Relaxed point defects in Sn6SiO8 (P63mc)

Each is one defect in a periodic cell, named by the atoms that it adds and removes. Nearby atoms may have rearranged, and its site needn't be the most stable one. Unless it was free, the lattice is the bulk crystal's, which may come from another functional.

V in place of one Si atom (O48Si5Sn36V, charge +1), loosely relaxed in r2SCAN:
90
Lattice="0 0 11.8495 10.9817 6.3403 0 0 12.6806 0" pbc="T T T"
O 2.336 2.879 0.497
O 0.003 6.923 0.496
O 7.304 6.888 0.53
O 5.961 9.218 0.534
O 8.654 9.222 0.485
O 1.351 9.256 0.53
O 3.685 13.228 0.529
O 5.029 15.559 0.532
O 9.639 15.594 0.531
O 1.536 5.114 1.984
O 8.857 5.119 2.047
O 10.98 8.783 1.981
O 9.437 11.458 1.982
O 5.778 5.109 2.059
O 3.659 8.785 2.057
O 5.209 11.448 2.05
O 2.129 11.459 2.057
O 7.329 15.124 2.057
Sn 1.81 3.176 2.733
Sn 10.979 12.654 2.745
Sn 5.439 9.534 2.849
Sn 9.18 9.526 2.75
Sn 9.103 15.889 2.847
Sn 7.318 6.27 2.853
Sn 1.897 9.551 2.87
Sn 3.675 12.612 2.853
Sn 5.562 15.879 2.87
O 3.661 10.567 4.235
O 10.96 10.563 4.179
O 7.323 16.906 4.235
O 7.291 8.435 5.649
O 0.001 8.492 5.651
O 3.692 14.776 5.651
Sn 3.778 4.138 5.93
Si 7.322 4.227 5.874
Sn 9.023 7.343 5.936
Sn 5.514 7.411 5.873
Sn 1.811 7.535 5.931
Sn 0.006 10.545 5.875
Sn 7.207 10.479 5.933
Si 3.66 10.568 5.873
V 10.979 10.568 5.909
Sn 1.96 13.686 5.933
Sn 5.473 13.757 5.875
Sn 9.175 13.872 5.931
O 7.306 5.777 6.439
O 2.309 9.806 6.436
O 4.992 9.78 6.441
O 3.679 12.116 6.441
O 5.986 16.121 6.438
O 8.67 16.148 6.443
O 1.412 3.404 6.471
O 9.564 9.752 6.489
O 10.977 12.204 6.477
O 3.731 3.856 8.002
O 5.718 7.529 7.952
O 8.785 7.525 8.005
O 1.541 7.647 8.002
O 7.246 10.193 8.004
O 0.002 10.307 7.954
O 2.197 13.869 8.003
O 5.265 13.871 7.954
O 9.443 13.989 8.001
Sn 7.235 6.368 8.794
Sn 5.468 9.426 8.79
Sn 1.764 9.568 8.794
Sn 3.746 12.708 8.787
Sn 5.504 15.767 8.796
Sn 9.213 15.913 8.782
Sn 1.999 3.076 8.871
Sn -0.001 6.544 8.876
Sn 8.98 9.416 8.872
O 7.278 8.429 10.17
O 0.007 8.505 10.173
O 3.705 14.777 10.172
O 10.98 10.57 11.529
O 7.315 4.223 11.572
O 3.663 10.564 11.573
Sn 5.538 5.237 11.845
Sn 1.77 5.26 11.763
Sn 9.085 5.252 11.83
Si 7.295 8.436 11.818
Si 0.004 8.489 11.821
Sn 3.652 8.518 11.842
Sn 10.97 8.519 11.76
Sn 1.89 11.587 11.841
Sn 5.438 11.584 11.833
Sn 9.202 11.592 11.762
Si 3.691 14.778 11.821
Sn 7.314 14.857 11.841

V in place of one Si atom (O48Si5Sn36V, charge -1, atomic moments summing to 1.8 μB), relaxed in r2SCAN:
90
Lattice="0 0 11.8495 10.9817 6.3403 0 0 12.6806 0" pbc="T T T"
Sn 5.599 5.348 0.011
Sn 3.509 8.496 0.001
O 2.426 3.002 0.42
O 8.747 9.054 0.512
O 1.43 9.154 0.504
O 6.082 9.32 0.533
O 10.851 13.317 0.456
O 5.083 15.434 0.519
O 7.165 6.891 0.574
O 3.53 13.255 0.586
O 9.762 15.753 0.58
O 0.045 2.43 1.937
O 1.603 5.149 1.908
O 9.454 11.481 1.925
O 5.223 11.453 2.039
O 5.774 5.096 2.078
O 8.855 5.14 2.063
O 3.682 8.776 2.063
O 2.15 11.45 2.067
O 7.354 15.13 2.055
Sn 1.758 3.254 2.806
Sn 0.047 6.237 2.786
Sn 9.268 9.574 2.762
Sn 3.697 12.676 2.777
Sn 9.141 15.889 2.824
Sn 7.313 6.276 2.878
Sn 1.952 9.567 2.942
Sn 5.428 9.557 2.91
Sn 5.615 15.891 2.95
O 0.065 4.25 3.985
O 7.277 4.225 4.259
O 3.671 10.463 4.254
O 7.254 8.409 5.642
O 3.716 14.745 5.624
O 10.961 14.884 5.634
Sn 3.63 4.102 5.918
V -0.001 4.245 5.885
Si 7.309 4.232 5.903
Sn 5.534 7.311 5.904
Sn 1.7 7.447 5.937
Sn 9.077 7.478 5.948
Sn 7.358 10.451 5.934
Si 3.646 10.561 5.895
Sn 1.948 13.728 5.942
Sn 5.446 13.654 5.868
Sn 10.938 16.929 5.87
Sn 9.212 13.835 5.952
O 3.681 12.135 6.37
O 8.711 16.251 6.447
O 1.552 3.382 6.54
O 7.191 5.776 6.459
O 9.447 9.663 6.5
O 4.958 9.789 6.511
O 2.276 9.856 6.467
O 10.933 12.365 6.54
O 6.042 16.037 6.478
O 0.005 10.355 7.949
O 5.264 13.832 7.945
O 3.778 3.858 7.998
O 5.706 7.544 7.976
O 8.79 7.499 8.018
O 1.54 7.667 8.012
O 7.241 10.21 8.013
O 2.186 13.852 8.014
O 9.398 14.046 8.024
Sn 1.964 3.123 8.741
Sn 5.412 9.482 8.695
Sn 1.783 9.604 8.735
Sn 5.576 15.759 8.69
Sn 7.225 6.399 8.83
Sn 8.991 9.42 8.832
Sn 10.952 12.864 8.782
Sn 9.239 15.963 8.813
Sn 3.738 12.766 8.877
O 7.335 8.373 10.186
O 3.751 14.659 10.162
O 10.951 14.945 10.16
O 0.024 4.246 11.509
O 3.69 10.544 11.59
O 7.317 16.902 11.598
Sn 1.911 5.082 11.689
Sn 10.849 8.532 11.717
Sn 9.34 11.799 11.709
Si 7.335 8.415 11.823
Si 0.014 8.527 11.795
Sn 5.567 11.389 11.819
Sn 1.96 11.651 11.844
Si 3.695 14.763 11.795
Sn 7.142 14.852 11.838
Sn 9.148 17.839 11.837

V in place of one Si atom (O48Si5Sn36V, atomic moments summing to 0.9 μB), loosely relaxed in r2SCAN:
90
Lattice="0 0 11.8495 10.9817 6.3403 0 0 12.6806 0" pbc="T T T"
Sn 5.592 5.332 0
O 2.411 3.001 0.471
O 1.429 9.143 0.504
O 8.743 9.06 0.533
O 6.077 9.321 0.522
O 10.847 13.304 0.488
O 5.076 15.439 0.52
O 7.17 6.89 0.554
O 3.524 13.253 0.577
O 9.753 15.741 0.563
O 0.038 2.445 1.977
O 1.562 5.147 1.957
O 8.846 5.139 2.05
O 5.215 11.454 2.031
O 9.442 11.469 1.959
O 7.356 15.13 2.048
O 5.772 5.088 2.065
O 3.691 8.776 2.052
O 2.144 11.438 2.055
Sn 1.78 3.24 2.806
Sn 0.013 6.278 2.786
Sn 9.225 9.549 2.755
Sn 3.683 12.66 2.778
Sn 9.144 15.894 2.812
Sn 7.304 6.275 2.862
Sn 1.945 9.55 2.913
Sn 5.438 9.555 2.891
Sn 5.604 15.878 2.925
O 0.049 4.25 4.094
O 7.281 4.223 4.245
O 3.67 10.474 4.239
O 7.276 8.42 5.637
O 3.688 14.759 5.643
O 10.969 14.86 5.644
Sn 3.677 4.121 5.923
Si 7.309 4.229 5.886
V 0.018 4.251 5.9
Sn 5.551 7.328 5.888
Sn 9.078 7.443 5.926
Sn 1.749 7.482 5.93
Sn 7.319 10.468 5.908
Si 3.652 10.56 5.877
Sn 1.963 13.667 5.944
Sn 5.436 13.685 5.87
Sn 9.183 13.875 5.947
Sn 10.95 16.909 5.868
O 7.234 5.776 6.446
O 9.516 9.69 6.374
O 3.647 12.133 6.366
O 8.695 16.204 6.431
O 0.001 5.941 6.528
O 2.299 9.822 6.454
O 4.985 9.818 6.49
O 6.02 16.067 6.466
O 1.506 3.49 6.562
O 0.009 10.332 7.948
O 5.25 13.849 7.95
O 3.767 3.863 8.002
O 8.797 7.523 7.997
O 5.726 7.553 7.964
O 1.539 7.653 8.005
O 7.268 10.201 7.99
O 2.182 13.881 8.008
O 9.423 14.026 8.015
Sn 5.431 9.489 8.689
Sn 1.789 9.585 8.741
Sn 5.567 15.774 8.706
Sn 1.977 3.129 8.801
Sn 7.244 6.395 8.812
Sn 10.967 12.865 8.822
Sn 9.245 15.939 8.822
Sn 8.982 9.411 8.873
Sn 3.722 12.781 8.881
O 7.371 8.401 10.183
O 3.707 14.696 10.174
O 10.96 14.896 10.164
O 0.011 4.236 11.524
O 3.685 10.549 11.574
O 7.316 16.899 11.581
Sn 1.876 5.108 11.737
Sn 9.32 11.771 11.743
Si 7.337 8.419 11.825
Si 0.014 8.512 11.806
Sn 3.527 8.501 11.839
Sn 10.873 8.523 11.76
Sn 5.553 11.405 11.814
Sn 1.949 11.647 11.835
Si 3.681 14.771 11.814
Sn 7.152 14.852 11.834
Sn 9.143 17.844 11.827

In in place of one Sn atom (InO48Si6Sn35, charge +1), loosely relaxed in r2SCAN:
90
Lattice="0 0 11.8495 10.9817 6.3403 0 0 12.6806 0" pbc="T T T"
Sn 3.621 8.379 0.046
Si 7.554 8.438 0.032
Sn 9.372 17.68 0.037
Si 0.145 8.324 0.064
Sn 9.527 11.487 0.132
Sn 0.156 2 0.161
Sn 2.195 4.871 0.174
O 3.742 13.067 0.416
O 7.393 6.876 0.528
O 1.559 9.059 0.493
O 5.255 15.309 0.475
O 8.996 9.027 0.576
O 2.638 2.768 0.653
O 0.121 6.804 0.693
O 6.32 9.335 0.67
O 9.873 15.554 0.669
O 5.865 5.135 1.903
O 2.137 11.365 1.921
O 5.241 11.466 2.042
O 3.813 8.774 2.092
O 7.369 15.09 2.06
O 8.951 17.718 2.084
O 9.782 11.28 2.198
O 0.352 2.176 2.254
O 1.963 4.89 2.267
Sn 5.591 3.267 2.699
Sn 3.614 12.554 2.705
Sn 7.409 6.223 2.821
Sn 5.64 9.544 2.788
Sn 0.367 6.126 2.895
Sn 2.04 9.529 2.921
Sn 9.136 15.801 2.906
In 2.114 2.959 3.07
Sn 9.594 9.392 3.051
O 7.209 4.22 4.18
O 3.511 10.743 4.207
O 0.279 3.955 4.354
O 3.11 2.436 5.16
O 7.158 8.55 5.642
Sn 5.074 14.021 5.582
O 10.826 14.847 5.651
Si 7.066 4.26 5.817
Si 3.464 10.803 5.847
Sn 5.509 7.327 5.853
Sn 1.55 7.361 5.885
Sn 9.013 7.655 5.868
Sn 0.004 10.554 5.861
Sn 7.118 10.608 5.929
Si 10.893 10.591 5.938
Sn 9.074 13.77 5.949
Sn 1.573 1.162 6.027
Sn 3.465 4.407 6.013
O 5.617 3.538 6.209
O 9.481 9.861 6.337
O 10.822 12.198 6.255
O 3.361 12.405 6.273
O 7.03 5.807 6.378
O 2.13 10.028 6.423
O 4.814 10.14 6.512
O 8.314 16.137 6.518
O 1.151 3.585 6.78
O 4.97 14.049 7.67
O 5.657 7.644 7.922
O 8.737 7.665 7.941
O 10.825 16.627 7.932
O 2.022 1.343 8.026
O 3.536 3.934 8.016
O 1.386 7.616 7.958
O 7.16 10.285 7.998
O 9.33 13.979 8.014
Sn 5.286 9.584 8.639
Sn 8.959 15.959 8.625
Sn 5.309 3.132 8.743
Sn 1.621 9.536 8.739
Sn 3.602 12.839 8.688
Sn 1.714 3.259 8.847
Sn 7.215 6.529 8.772
Sn 8.9 9.536 8.883
Sn 10.854 12.909 8.966
O 3.838 14.7 10.139
O 7.468 8.472 10.242
O 0.053 8.303 10.277
O 3.814 10.409 11.537
O 7.508 16.838 11.554
Sn 5.862 5.418 11.671
Sn 2.039 11.468 11.679
O 0.298 4.064 11.792
Sn 5.588 11.451 11.805
Si 3.87 14.626 11.78
Sn 7.348 14.78 11.828

In in place of one Sn atom (InO48Si6Sn35, atomic moments summing to 0.7 μB), loosely relaxed in r2SCAN:
90
Lattice="0 0 11.8495 10.9817 6.3403 0 0 12.6806 0" pbc="T T T"
Sn 10.856 8.471 0.006
Sn 9.318 11.644 0.016
O 2.465 2.958 0.531
O 7.211 6.931 0.512
O 1.401 9.096 0.529
O 8.765 9.107 0.514
O 3.56 13.209 0.497
O 5.115 15.392 0.541
O 9.718 15.676 0.531
O 6.097 9.36 0.572
O 10.84 13.251 0.574
O 1.671 5.15 2.039
O 5.793 5.118 1.996
O 3.675 8.795 2.04
O 2.107 11.438 2.015
O 5.189 11.468 2.034
O 7.33 15.134 2.043
O 0.037 2.32 2.072
O 8.863 5.117 2.052
O 9.541 11.402 2.079
In 1.807 3.185 2.812
Sn 5.509 3.201 2.751
Sn 0.102 6.27 2.813
Sn 5.473 9.54 2.799
Sn 3.632 12.588 2.84
Sn 7.322 6.255 2.87
Sn 1.908 9.548 2.878
Sn 9.328 9.514 2.934
Sn 9.07 15.894 2.902
O 7.359 4.252 4.242
O 3.602 10.614 4.236
O 0.058 4.137 4.258
O 3.615 2.172 5.63
O 7.276 8.485 5.649
O 10.955 14.794 5.65
Sn 5.325 13.698 5.841
Sn 1.779 1.26 5.915
Sn 3.823 4.212 5.92
Si 7.305 4.233 5.882
Sn 1.642 7.257 5.89
Sn 8.981 7.341 5.891
Sn 5.403 7.646 5.864
Sn 0.129 10.5 5.88
Sn 7.473 10.531 5.907
Si 3.614 10.618 5.878
Si 10.956 10.558 5.898
Sn 9.122 13.876 5.912
O 5.893 3.569 6.405
O 0.066 5.774 6.417
O 9.55 9.896 6.433
O 3.739 12.166 6.423
O 1.233 3.37 6.538
O 7.422 5.765 6.472
O 4.881 9.741 6.454
O 2.224 9.959 6.46
O 8.557 16.026 6.48
O 5.734 7.594 7.938
O 5.191 13.923 7.919
O 2.112 1.251 7.976
O 3.662 3.909 7.982
O 1.507 7.568 7.96
O 8.805 7.569 7.968
O 7.293 10.247 7.975
O 9.417 13.92 7.984
O 10.955 16.583 7.957
Sn 7.25 6.387 8.712
Sn 1.753 9.484 8.749
Sn 3.654 12.764 8.743
Sn 9.168 15.855 8.738
Sn 1.86 3.179 8.759
Sn 5.524 9.499 8.788
Sn 9.029 9.451 8.836
Sn 5.407 15.79 8.823
Sn 10.948 12.806 8.852
O 0 8.407 10.183
O 7.312 8.512 10.174
O 3.747 14.769 10.161
O 0.059 4.184 11.629
O 3.666 10.541 11.559
O 7.361 16.92 11.559
Sn 1.93 5.044 11.823
Sn 5.684 5.43 11.769
Sn 3.479 8.5 11.826
Si 7.35 8.478 11.818
Sn 5.496 11.478 11.806
Sn 1.962 11.695 11.792
Si 3.719 14.752 11.801
Si 10.98 14.775 11.827
Sn 7.259 14.867 11.811
Sn 9.216 17.802 11.84

In in place of one Sn atom (InO48Si6Sn35, charge -1), relaxed in r2SCAN:
90
Lattice="0 0 11.8495 10.9817 6.3403 0 0 12.6806 0" pbc="T T T"
Sn 0.015 2.178 0.035
Sn 1.817 5.173 0.021
Sn 9.226 11.594 0.01
O 2.306 2.901 0.409
O 4.998 2.895 0.498
O 7.311 6.908 0.53
O 1.336 9.235 0.53
O 5.958 9.233 0.512
O 8.651 9.253 0.502
O 3.65 13.251 0.498
O 10.935 13.255 0.517
O 9.623 15.6 0.508
O 5.771 5.103 2.05
O 8.844 5.114 2.043
O 5.201 11.465 2.016
O 7.31 15.124 2.021
O 1.592 5.144 2.056
O 10.974 8.732 2.07
O 3.656 8.798 2.052
O 9.474 11.446 2.065
O 2.135 11.473 2.05
Sn 5.438 9.56 2.84
Sn 3.673 12.67 2.813
Sn 5.512 15.859 2.827
Sn 9.08 15.874 2.839
In 1.886 3.135 2.932
Sn 0.06 6.239 2.868
Sn 7.309 6.26 2.873
Sn 9.284 9.538 2.908
Sn 1.904 9.57 2.889
O 3.661 10.539 4.244
O 7.344 16.916 4.241
O 10.883 10.619 4.276
O 0.008 8.449 5.665
O 7.322 8.445 5.665
O 3.696 14.773 5.671
Sn 1.89 1.12 5.831
Sn 3.656 4.143 5.83
Sn 1.773 7.418 5.934
Sn 5.548 7.422 5.899
Sn 9.1 7.437 5.93
Sn 0.014 10.499 5.901
Sn 7.339 10.492 5.911
Si 3.665 10.55 5.888
Si 10.948 10.582 5.906
Sn 5.461 13.753 5.899
Sn 9.224 13.754 5.911
Si 7.337 16.906 5.885
O 1.326 3.456 6.425
O 5.003 9.76 6.449
O 3.69 12.102 6.438
O 6 16.111 6.431
O 8.688 16.14 6.446
O 7.322 5.777 6.455
O 2.313 9.782 6.452
O 9.616 9.79 6.487
O 10.969 12.127 6.493
O 2.12 1.235 7.923
O 3.657 3.898 7.923
O 1.533 7.566 8.001
O 5.771 7.554 7.973
O 8.851 7.566 7.997
O 0.005 10.243 7.975
O 7.304 10.23 7.985
O 5.225 13.89 7.97
O 9.439 13.917 7.984
Sn 1.882 3.148 8.727
Sn 5.417 3.139 8.75
Sn 3.648 12.756 8.743
Sn 7.31 6.405 8.794
Sn 1.762 9.479 8.807
Sn 5.529 9.469 8.774
Sn 9.072 9.478 8.823
Sn 10.97 12.755 8.819
Sn 9.207 15.833 8.773
O 3.704 14.776 10.119
O 7.298 8.447 10.166
O 10.978 14.823 10.169
O 0.003 4.224 11.577
O 7.31 4.241 11.562
O 3.644 10.562 11.564
Si 3.658 2.117 11.765
Sn 5.538 5.26 11.832
Sn 9.084 5.264 11.825
Sn 3.626 8.515 11.836
Si 7.316 8.463 11.816
Sn 1.875 11.587 11.832
Sn 5.432 11.563 11.795
Si 10.967 14.801 11.82
Sn 7.314 14.873 11.801

One interstitial H atom (HO48Si6Sn36, charge +1), loosely relaxed in r2SCAN:
91
Lattice="0 0 11.8495 10.9817 6.3403 0 0 12.6806 0" pbc="T T T"
O 7.129 6.871 0.544
O 6.073 9.325 0.519
O 3.566 13.248 0.486
O 10.845 13.253 0.502
O 5.116 15.418 0.499
O 9.771 15.694 0.522
O 2.454 3.003 0.571
O 8.726 9.003 0.608
O 1.454 9.068 0.564
O 0.03 2.429 2.021
O 5.789 5.045 2.03
O 3.718 8.787 2.037
O 2.177 11.441 2.017
O 5.272 11.472 2.023
O 9.289 11.508 2.045
O 7.381 15.066 2.03
O 8.861 17.79 2.018
O 1.546 5.082 2.055
H 8.51 11.954 2.408
Sn 1.849 3.125 2.789
Sn 7.307 6.249 2.803
Sn 9.217 9.348 2.844
Sn 1.913 9.53 2.797
Sn 5.464 9.55 2.857
Sn 3.712 12.584 2.873
Sn 5.605 15.829 2.862
Sn 9.123 15.894 2.852
Sn 0.136 6.236 2.985
O 3.74 10.611 4.223
O 7.343 16.862 4.219
O 10.928 10.655 4.251
O 3.651 2.131 5.624
O 0.029 8.441 5.628
O 7.332 8.439 5.63
Sn 3.474 4.179 5.874
Sn 5.657 7.246 5.858
Sn 9.17 7.529 5.941
Sn 1.894 7.585 5.918
Sn 7.218 10.486 5.894
Si 3.665 10.587 5.864
Si 10.94 10.585 5.9
Sn 1.946 13.664 5.865
Sn 9.285 13.671 5.874
Sn 5.512 13.934 5.869
Sn 10.945 16.839 5.86
Si 7.333 16.896 5.864
O 1.368 3.59 6.438
O 7.21 5.76 6.416
O 2.385 9.688 6.37
O 9.682 9.677 6.445
O 6.067 16.022 6.44
O 8.738 16.25 6.438
O 5.053 9.945 6.473
O 3.49 12.114 6.452
O 10.798 12.108 6.515
O 2.106 1.251 7.943
O 3.648 3.905 7.943
O 5.768 7.568 7.931
O 0.019 10.243 7.94
O 5.172 13.909 7.939
O 9.421 13.96 7.944
O 1.525 7.569 7.979
O 8.833 7.552 7.998
O 7.302 10.222 7.969
Sn 5.464 9.493 8.673
Sn 3.64 12.736 8.723
Sn 10.943 12.78 8.743
Sn 9.158 15.904 8.663
Sn 1.883 3.145 8.771
Sn 5.4 3.137 8.771
Sn 7.279 6.429 8.826
Sn 9.023 9.453 8.835
Sn 1.708 9.466 8.874
O 3.647 2.165 10.156
O 7.388 8.403 10.194
O 0.085 8.484 10.174
O 3.704 10.566 11.558
Sn 9.378 11.851 11.57
O 7.353 16.872 11.554
O 10.97 10.579 11.661
Sn 1.871 5.109 11.822
Sn 5.619 5.297 11.802
Si 7.322 8.401 11.832
Si 0.05 8.46 11.813
Sn 3.585 8.516 11.812
Sn 10.794 8.515 11.78
Sn 5.559 11.441 11.789
Sn 2.018 11.748 11.797
Si 3.698 14.793 11.794
Sn 7.206 14.832 11.799
Sn 9.201 17.768 11.797

One interstitial H atom (HO48Si6Sn36, charge -1), loosely relaxed in r2SCAN:
91
Lattice="0 0 11.8495 10.9817 6.3403 0 0 12.6806 0" pbc="T T T"
Sn 1.885 5.168 0.025
Sn 5.592 5.34 -0.001
O 2.335 2.969 0.324
O 10.889 13.295 0.433
O 1.44 9.149 0.493
O 6.047 9.286 0.475
O 3.526 13.269 0.538
O 5.018 15.498 0.505
O 9.75 15.703 0.544
O 7.203 6.884 0.559
O 8.72 9.098 0.601
O 3.691 8.759 2.002
O 2.159 11.438 1.999
O 5.223 11.446 1.986
O 9.478 11.47 2.031
O 7.308 15.114 2.029
O 8.855 17.77 2.04
O 0.078 2.499 2.067
O 1.554 5.145 2.068
O 5.772 5.093 2.064
Sn 9.194 9.51 2.712
Sn 3.69 12.675 2.714
Sn 1.923 9.537 2.817
Sn 9.116 15.835 2.794
Sn 7.33 6.235 2.871
Sn 0.036 6.255 2.92
Sn 5.41 9.557 2.887
Sn 5.565 15.883 2.932
Sn 1.763 3.23 3.103
O 7.248 4.224 4.247
O 3.722 10.431 4.194
O 0.185 4.429 4.3
H 1.01 2.012 4.646
O 7.395 8.392 5.631
O 3.541 14.622 5.62
O 10.955 14.773 5.618
Sn 3.61 4.016 5.846
Si 3.682 10.44 5.835
Sn 0.114 10.511 5.752
Si 7.261 4.21 5.891
Si 0.021 4.31 5.931
Sn 1.729 7.413 5.928
Sn 5.605 7.364 5.86
Sn 7.572 10.438 5.852
Sn 1.786 13.489 5.875
Sn 5.303 13.536 5.854
Sn 9.134 13.845 5.891
Sn 9.156 7.362 5.972
O 2.247 9.795 6.328
O 9.649 9.801 6.328
O 5.879 3.516 6.444
O 4.912 9.524 6.429
O 3.873 11.953 6.426
O 8.551 16.038 6.445
O 7.395 5.751 6.47
O 10.882 12.183 6.53
O 1.339 3.621 6.598
O 3.655 3.848 7.942
O 7.317 10.181 7.926
O 5.169 13.858 7.917
O 10.953 16.635 7.851
O 2.06 1.236 7.952
O 5.803 7.509 7.95
O 1.487 7.604 7.988
O 8.871 7.554 8.024
O 9.38 13.97 7.973
Sn 5.461 9.465 8.593
Sn 1.819 3.18 8.68
Sn 10.902 12.778 8.749
Sn 5.446 15.783 8.679
Sn 9.157 15.926 8.663
Sn 7.321 6.373 8.802
Sn 1.667 9.524 8.792
Sn 8.992 9.426 8.94
Sn 3.611 12.818 8.851
O 0.02 8.596 10.137
O 3.769 14.683 10.128
O 7.438 8.408 10.202
O 3.708 10.545 11.528
O 0.037 4.27 11.566
O 7.308 16.891 11.566
Sn 0.123 2.225 11.846
Si 7.359 8.418 11.84
Si 0.031 8.507 11.774
Sn 3.579 8.493 11.781
Sn 5.584 11.381 11.766
Sn 1.976 11.646 11.769
Sn 9.348 11.792 11.81
Si 3.661 14.786 11.756
Sn 7.093 14.852 11.815
Sn 9.15 17.81 11.814

One interstitial H atom (HO48Si6Sn36, atomic moments summing to 0.4 μB), loosely relaxed in r2SCAN:
91
Lattice="0 0 11.8495 10.9817 6.3403 0 0 12.6806 0" pbc="T T T"
O 7.124 6.863 0.537
O 6.07 9.317 0.513
O 3.555 13.253 0.502
O 10.867 13.259 0.476
O 5.106 15.418 0.518
O 9.785 15.696 0.53
O 2.443 3.01 0.57
O 8.723 8.987 0.604
O 1.468 9.078 0.553
O 0.022 2.441 2.016
O 5.782 5.048 2.021
O 3.724 8.792 2.039
O 2.166 11.437 2.012
O 5.261 11.477 2.031
O 9.307 11.5 2.038
O 7.367 15.074 2.04
O 8.853 17.781 2.02
O 1.52 5.097 2.05
H 8.514 11.937 2.386
Sn 1.822 3.154 2.801
Sn 7.301 6.244 2.808
Sn 9.195 9.341 2.845
Sn 1.91 9.524 2.791
Sn 5.461 9.565 2.878
Sn 3.694 12.589 2.862
Sn 5.591 15.837 2.863
Sn 9.116 15.882 2.856
Sn 0.107 6.243 3.003
O 3.739 10.61 4.226
O 7.339 16.864 4.227
O 10.962 10.641 4.252
O 3.643 2.132 5.633
O 0.012 8.45 5.621
O 7.327 8.445 5.622
Sn 3.471 4.178 5.896
Sn 5.647 7.255 5.85
Sn 9.173 7.533 5.907
Sn 1.885 7.596 5.881
Sn 7.22 10.495 5.895
Si 3.664 10.59 5.868
Si 10.949 10.577 5.899
Sn 1.941 13.663 5.889
Sn 9.276 13.667 5.886
Sn 5.509 13.929 5.866
Sn 10.916 16.849 5.859
Si 7.331 16.896 5.872
O 7.204 5.761 6.418
O 2.378 9.696 6.364
O 9.681 9.674 6.429
O 6.061 16.021 6.441
O 1.368 3.584 6.461
O 5.049 9.944 6.481
O 3.497 12.117 6.454
O 10.795 12.101 6.503
O 8.731 16.251 6.454
O 1.536 7.571 7.946
O 5.77 7.566 7.927
O 0.024 10.246 7.936
O 5.181 13.91 7.938
O 2.112 1.251 7.963
O 3.655 3.9 7.962
O 8.837 7.547 7.975
O 7.312 10.211 7.968
O 9.445 13.946 7.957
Sn 5.475 9.489 8.686
Sn 3.656 12.74 8.735
Sn 10.974 12.744 8.736
Sn 9.187 15.879 8.696
Sn 1.895 3.143 8.811
Sn 5.418 3.132 8.779
Sn 7.29 6.418 8.803
Sn 9.041 9.443 8.829
Sn 1.725 9.458 8.846
O 3.663 2.153 10.166
O 7.386 8.399 10.186
O 0.091 8.509 10.163
O 3.728 10.574 11.56
O 10.949 10.589 11.645
Sn 9.346 11.886 11.556
O 7.352 16.854 11.559
Sn 1.839 5.137 11.818
Sn 5.618 5.291 11.788
Si 7.322 8.394 11.825
Si 0.064 8.47 11.804
Sn 3.615 8.525 11.809
Sn 10.797 8.528 11.773
Sn 5.589 11.452 11.804
Sn 2.032 11.74 11.787
Si 3.688 14.796 11.807
Sn 7.189 14.807 11.811
Sn 9.198 17.761 11.797

One interstitial Li atom (LiO48Si6Sn36, charge +1), loosely relaxed in r2SCAN:
91
Lattice="0 0 11.8495 10.9817 6.3403 0 0 12.6806 0" pbc="T T T"
Sn 1.772 5.221 0.004
Sn 5.595 5.29 -0.001
O 8.67 9.143 0.54
O 6.023 9.356 0.505
O 10.88 13.236 0.506
O 3.563 13.312 0.546
O 5.078 15.497 0.488
O 2.404 3.052 0.611
O 7.15 6.923 0.619
O 1.447 9.088 0.611
O 9.751 15.639 0.552
O 5.816 5.035 2.067
O 1.452 5.142 2.074
O 3.736 8.867 2.066
O 10.916 8.869 2.053
O 2.218 11.488 2.054
O 5.498 11.63 2.076
O 9.167 11.639 2.088
O 7.32 14.799 2.074
O 8.841 17.712 2.053
Li 7.331 12.716 2.487
Sn 1.767 3.203 2.783
Sn 7.338 6.268 2.798
Sn 1.911 9.565 2.801
Sn 5.479 9.607 2.915
Sn 9.158 9.613 2.897
Sn 3.745 12.641 2.878
Sn 10.932 12.623 2.936
Sn 5.584 15.839 2.923
Sn 9.091 15.806 2.859
O 3.84 10.643 4.234
O 10.817 10.698 4.245
O 7.286 16.723 4.235
O 3.6 2.134 5.638
O 7.345 8.414 5.644
O 0.031 8.517 5.64
Sn 1.715 1.316 5.899
Sn 3.669 4.188 5.911
Sn 8.996 7.19 5.909
Sn 1.777 7.429 5.911
Sn 5.53 7.448 5.912
Sn 7.446 10.457 5.903
Sn 0.269 10.558 5.899
Si 3.737 10.575 5.877
Si 10.94 10.649 5.887
Sn 5.316 13.7 5.892
Sn 9.191 13.924 5.897
Si 7.275 16.855 5.876
O 7.363 5.747 6.344
O 2.331 9.863 6.343
O 1.28 3.45 6.35
O 5.883 3.523 6.47
O 0.089 5.841 6.474
O 5 9.704 6.472
O 9.593 9.938 6.51
O 3.794 12.101 6.492
O 8.564 16.043 6.5
O 2.088 1.271 7.962
O 3.63 3.912 7.984
O 8.845 7.534 7.971
O 1.553 7.603 7.984
O 5.787 7.556 7.985
O 7.333 10.211 7.974
O 0.045 10.262 7.964
O 5.158 13.922 7.964
O 9.467 13.956 7.969
Sn 5.436 3.162 8.721
Sn 0.005 6.409 8.733
Sn 5.528 9.494 8.728
Sn 9.143 9.467 8.717
Sn 3.611 12.723 8.705
Sn 9.199 15.899 8.698
Sn 1.936 3.13 8.917
Sn 7.306 6.483 8.925
Sn 1.727 9.458 8.923
O 3.571 2.198 10.196
O 7.296 8.357 10.202
O 0.117 8.501 10.202
O 3.711 10.627 11.628
O 10.924 10.601 11.633
O 7.34 16.861 11.63
Si 3.647 2.174 11.832
Si 7.29 8.436 11.839
Si 0.062 8.451 11.839
Sn 10.726 8.549 11.833
Sn 3.623 8.563 11.846
Sn 5.578 11.465 11.762
Sn 2.026 11.812 11.84
Sn 9.264 11.796 11.775
Sn 7.117 14.828 11.756
Sn 9.215 17.711 11.837
